Relaxed structures: Ibam Ti6Ge5(010) on Fm-3m Cu(100)

1 cell of Ti6Ge5(010) on 6 of Cu(100), with [001] along [011]; the film is strained by −3.0% and −4.3% in the plane and +1.9% along its normal. The learned potential PET-MAD placed the film on the substrate, for up to three pairs of terminations. DFT then relaxed up to 6 Å on each side of the interface, with the rest of the substrate held and the rest of the film rigid, and the same atoms of each slab alone.

The interface (42 Cu, 20 Ge and 24 Ti atoms), relaxed in r2SCAN+rVV10:
86
Lattice="5.0479 0 0 0 7.5718 0 0 0 43.2" pbc="T T F"
Cu 0 2.523 7.546
Cu 2.524 2.523 7.546
Cu 0 5.047 7.546
Cu 2.524 5.047 7.546
Cu 0 7.57 7.546
Cu 2.524 7.57 7.546
Cu 1.261 1.261 9.264
Cu 3.785 1.261 9.264
Cu 1.261 3.784 9.264
Cu 3.785 3.784 9.264
Cu 1.261 6.308 9.264
Cu 3.785 6.308 9.264
Cu 0.001 0.001 11.042
Cu 2.525 0.001 11.042
Cu 0.001 2.525 11.042
Cu 2.525 2.525 11.042
Cu 0.001 5.049 11.042
Cu 2.525 5.049 11.042
Cu 1.262 1.262 12.796
Cu 3.786 1.262 12.796
Cu 1.262 3.786 12.796
Cu 3.786 3.786 12.796
Cu 1.262 6.31 12.796
Cu 3.786 6.31 12.796
Cu 0.005 0.001 14.563
Cu 2.52 0.001 14.563
Cu 0.001 2.524 14.58
Cu 2.525 2.524 14.58
Cu 2.529 5.048 14.563
Cu 5.044 5.048 14.563
Cu 1.264 1.262 16.33
Cu 3.788 3.787 16.328
Cu 1.263 6.295 16.329
Cu 3.787 6.328 16.329
Cu 3.787 1.247 16.364
Cu 1.263 3.802 16.362
Cu 0.003 2.526 18.106
Cu 2.527 2.526 18.106
Cu 2.553 5.101 18.117
Cu 5.021 5.101 18.118
Cu 0.029 7.521 18.121
Cu 2.497 7.521 18.122
Ge 1.266 1.5 19.92
Ge 3.789 3.561 19.918
Ti 3.79 0.687 20.168
Ti 1.265 4.377 20.169
Ti 3.79 5.425 21.643
Ti 1.266 7.209 21.644
Ti 0.004 2.532 22.107
Ti 2.529 2.532 22.107
Ge 3.791 0.261 22.652
Ge 1.266 4.802 22.652
Ge 1.266 1.07 23.96
Ge 3.791 3.994 23.961
Ti 0.005 6.317 24.366
Ti 2.528 6.317 24.364
Ti 3.79 1.665 25.132
Ti 1.267 3.399 25.133
Ti 1.266 0.58 26.47
Ti 3.791 4.485 26.474
Ge 1.269 5.56 26.461
Ge 3.788 7.077 26.456
Ge 0.004 2.532 27.591
Ge 2.528 2.532 27.592
Ti 3.79 0.58 28.714
Ti 1.267 4.482 28.714
Ge 3.79 5.557 28.729
Ge 1.266 7.077 28.725
Ti 1.267 1.707 30.021
Ti 3.789 3.354 30.021
Ti 0.004 6.319 30.829
Ti 2.528 6.317 30.828
Ge 3.792 1.058 31.197
Ge 1.266 4.004 31.196
Ge 1.266 0.279 32.549
Ge 3.79 4.783 32.548
Ti 0.005 2.533 33.002
Ti 2.529 2.53 33.002
Ti 1.268 5.433 33.457
Ti 3.792 7.199 33.459
Ti 1.267 0.856 35.137
Ti 3.787 4.206 35.133
Ge 3.792 1.531 35.156
Ge 1.265 3.534 35.151
Ge 0.01 6.312 35.796
Ge 2.532 6.322 35.794

The strained slab of Ibam Ti6Ge5(010) alone (20 Ge and 24 Ti atoms), relaxed in r2SCAN+rVV10:
44
Lattice="5.0479 0 0 0 7.5718 0 0 0 28.8" pbc="T T F"
Ge 1.271 1.678 6.441
Ge 3.795 3.39 6.44
Ti 3.795 0.65 6.621
Ti 1.271 4.418 6.622
Ti 3.795 5.369 8.112
Ti 1.271 7.269 8.112
Ti 0.009 2.534 8.644
Ti 2.533 2.534 8.644
Ge 3.795 0.235 9.102
Ge 1.271 4.832 9.103
Ge 1.271 1.072 10.464
Ge 3.795 3.996 10.465
Ti 0.009 6.319 10.848
Ti 2.533 6.319 10.847
Ti 3.795 1.67 11.631
Ti 1.271 3.398 11.631
Ge 3.793 7.078 12.947
Ti 1.27 0.581 12.961
Ti 3.796 4.487 12.965
Ge 1.273 5.562 12.952
Ge 0.008 2.534 14.083
Ge 2.532 2.533 14.083
Ti 3.794 0.581 15.205
Ti 1.272 4.484 15.205
Ge 3.794 5.559 15.22
Ge 1.271 7.079 15.216
Ti 1.271 1.708 16.512
Ti 3.793 3.356 16.512
Ti 0.009 6.321 17.32
Ti 2.533 6.319 17.32
Ge 3.796 1.059 17.689
Ge 1.27 4.005 17.687
Ge 1.27 0.281 19.04
Ge 3.794 4.785 19.039
Ti 0.009 2.535 19.494
Ti 2.533 2.531 19.494
Ti 1.272 5.435 19.948
Ti 3.796 7.201 19.95
Ti 1.271 0.858 21.628
Ge 3.797 1.533 21.647
Ge 1.269 3.536 21.642
Ti 3.791 4.208 21.625
Ge 0.014 6.314 22.287
Ge 2.537 6.324 22.285

The interface (42 Cu, 20 Ge and 24 Ti atoms), relaxed in r2SCAN+rVV10:
86
Lattice="5.0479 0 0 0 7.5718 0 0 0 40.96" pbc="T T F"
Cu 0 2.523 6.509
Cu 2.524 2.523 6.509
Cu 0 5.047 6.509
Cu 2.524 5.047 6.509
Cu 0 7.57 6.509
Cu 2.524 7.57 6.509
Cu 1.261 1.261 8.227
Cu 3.785 1.261 8.227
Cu 1.261 3.784 8.227
Cu 3.785 3.784 8.227
Cu 1.261 6.308 8.227
Cu 3.785 6.308 8.227
Cu 0.001 0.001 10.005
Cu 2.525 0.001 10.005
Cu 0.001 2.525 10.005
Cu 2.525 2.525 10.005
Cu 0.001 5.049 10.005
Cu 2.525 5.049 10.005
Cu 1.262 1.262 11.759
Cu 3.786 1.262 11.759
Cu 1.262 3.786 11.759
Cu 3.786 3.786 11.759
Cu 1.262 6.31 11.759
Cu 3.786 6.31 11.759
Cu 0 2.526 13.507
Cu 2.524 2.521 13.507
Cu 0 5.058 13.544
Cu 2.523 5.056 13.543
Cu 2.523 7.56 13.543
Cu 5.047 7.563 13.543
Cu 1.264 1.289 15.277
Cu 3.783 1.29 15.277
Cu 1.259 3.756 15.278
Cu 3.789 3.757 15.278
Cu 1.26 6.309 15.344
Cu 3.784 6.309 15.344
Cu 5.045 0.118 16.997
Cu 2.522 4.928 16.997
Cu 2.522 0.312 17.192
Cu 5.046 4.727 17.196
Cu 1.254 2.519 17.464
Cu 3.778 2.522 17.463
Ge 1.256 6.308 18.724
Ge 3.78 6.306 18.724
Ti 5.04 0.798 19.502
Ge 2.517 1.651 19.468
Ge 5.04 3.388 19.469
Ti 2.516 4.242 19.5
Ti 5.041 5.404 21.019
Ti 2.517 7.207 21.018
Ti 1.254 2.52 21.595
Ti 3.779 2.52 21.595
Ge 5.041 0.251 22.039
Ge 2.516 4.788 22.039
Ge 2.516 1.034 23.364
Ge 5.041 4.005 23.366
Ti 1.255 6.305 23.749
Ti 3.778 6.305 23.748
Ti 5.04 1.697 24.56
Ti 2.517 3.342 24.56
Ti 2.517 0.568 25.865
Ti 5.042 4.473 25.868
Ge 2.519 5.548 25.855
Ge 5.039 7.065 25.85
Ge 1.254 2.52 26.986
Ge 3.778 2.52 26.987
Ti 5.04 0.568 28.108
Ti 2.518 4.47 28.108
Ge 5.04 5.545 28.123
Ge 2.517 7.065 28.119
Ti 2.517 1.695 29.415
Ti 5.039 3.342 29.416
Ti 1.254 6.306 30.208
Ti 3.778 6.306 30.209
Ge 5.042 1.039 30.599
Ge 2.515 3.999 30.597
Ge 2.516 0.238 31.939
Ge 5.04 4.801 31.939
Ti 1.255 2.52 32.38
Ti 3.779 2.519 32.376
Ti 2.515 5.384 32.93
Ti 5.041 7.226 32.929
Ti 2.514 0.676 34.431
Ti 5.043 4.367 34.43
Ge 5.038 1.626 34.563
Ge 2.522 3.416 34.562

The strained slab of Ibam Ti6Ge5(010) alone (20 Ge and 24 Ti atoms), relaxed in r2SCAN+rVV10:
44
Lattice="5.0479 0 0 0 7.5718 0 0 0 28.8" pbc="T T F"
Ge 1.253 6.303 6.527
Ge 3.777 6.301 6.527
Ge 2.514 1.522 7.066
Ge 5.038 3.51 7.067
Ti 5.038 0.825 7.169
Ti 2.514 4.207 7.169
Ti 5.039 5.412 8.849
Ti 2.514 7.192 8.848
Ti 1.252 2.516 9.229
Ti 3.777 2.516 9.229
Ge 5.039 0.271 9.751
Ge 2.514 4.761 9.751
Ge 2.514 1.062 11.087
Ge 5.039 3.971 11.089
Ti 1.253 6.302 11.464
Ti 3.776 6.302 11.463
Ti 5.037 1.694 12.283
Ti 2.515 3.339 12.284
Ti 2.514 0.565 13.588
Ti 5.04 4.47 13.592
Ge 2.517 5.545 13.579
Ge 5.037 7.061 13.574
Ge 1.252 2.517 14.709
Ge 3.776 2.516 14.71
Ti 5.038 0.565 15.832
Ti 2.515 4.467 15.832
Ge 5.038 5.542 15.846
Ge 2.514 7.062 15.843
Ti 2.515 1.691 17.139
Ti 5.037 3.339 17.139
Ti 1.252 6.303 17.932
Ti 3.776 6.302 17.932
Ge 5.04 1.035 18.322
Ge 2.513 3.996 18.321
Ge 2.514 0.235 19.663
Ge 5.038 4.798 19.663
Ti 1.253 2.517 20.104
Ti 3.776 2.515 20.1
Ti 2.513 5.381 20.653
Ti 5.038 7.223 20.652
Ti 2.511 0.673 22.155
Ti 5.04 4.363 22.154
Ge 5.036 1.623 22.287
Ge 2.519 3.413 22.285
